Relaxed crystal structures

Sr2YSbO6 (Fm-3m), relaxed in r2SCAN:
{"group": "Fm-3m", "cell": {"a": 8.308}, "sites": [["Sr", "8c", 0.25, 0.25, 0.25], ["Y", "4a", 0, 0, 0], ["Sb", "4b", 0.5, 0.5, 0.5], ["O", "24e", 0.2632, 0, 0]]}

YAlAc2O6 (Fm-3m), relaxed in r2SCAN:
{"group": "Fm-3m", "cell": {"a": 8.143}, "sites": [["Ac", "8c", 0.25, 0.25, 0.25], ["Y", "4a", 0, 0, 0], ["Al", "4b", 0.5, 0.5, 0.5], ["O", "24e", 0.2672, 0, 0]]}

Ra2YSbO6 (Fm-3m), relaxed in r2SCAN:
{"group": "Fm-3m", "cell": {"a": 8.521}, "sites": [["Ra", "8c", 0.25, 0.25, 0.25], ["Y", "4a", 0, 0, 0], ["Sb", "4b", 0.5, 0.5, 0.5], ["O", "24e", 0.2644, 0, 0]]}

Cs2LiYCl6 (Fm-3m), relaxed in r2SCAN:
{"group": "Fm-3m", "cell": {"a": 10.493}, "sites": [["Cs", "8c", 0.25, 0.25, 0.25], ["Y", "4a", 0, 0, 0], ["Li", "4b", 0.5, 0.5, 0.5], ["Cl", "24e", 0.251, 0, 0]]}

LiTl2YCl6 (Fm-3m), relaxed in r2SCAN:
{"group": "Fm-3m", "cell": {"a": 10.26}, "sites": [["Tl", "8c", 0.25, 0.25, 0.25], ["Y", "4a", 0, 0, 0], ["Li", "4b", 0.5, 0.5, 0.5], ["Cl", "24e", 0.2545, 0, 0]]}

Ba2YAsO6 (Fm-3m), relaxed in r2SCAN:
{"group": "Fm-3m", "cell": {"a": 8.196}, "sites": [["Ba", "8c", 0.25, 0.25, 0.25], ["Y", "4a", 0, 0, 0], ["As", "4b", 0.5, 0.5, 0.5], ["O", "24e", 0.2729, 0, 0]]}

Ra2YPaO6 (Fm-3m), relaxed in r2SCAN:
{"group": "Fm-3m", "cell": {"a": 8.864}, "sites": [["Ra", "8c", 0.25, 0.25, 0.25], ["Y", "4a", 0, 0, 0], ["Pa", "4b", 0.5, 0.5, 0.5], ["O", "24e", 0.2542, 0, 0]]}
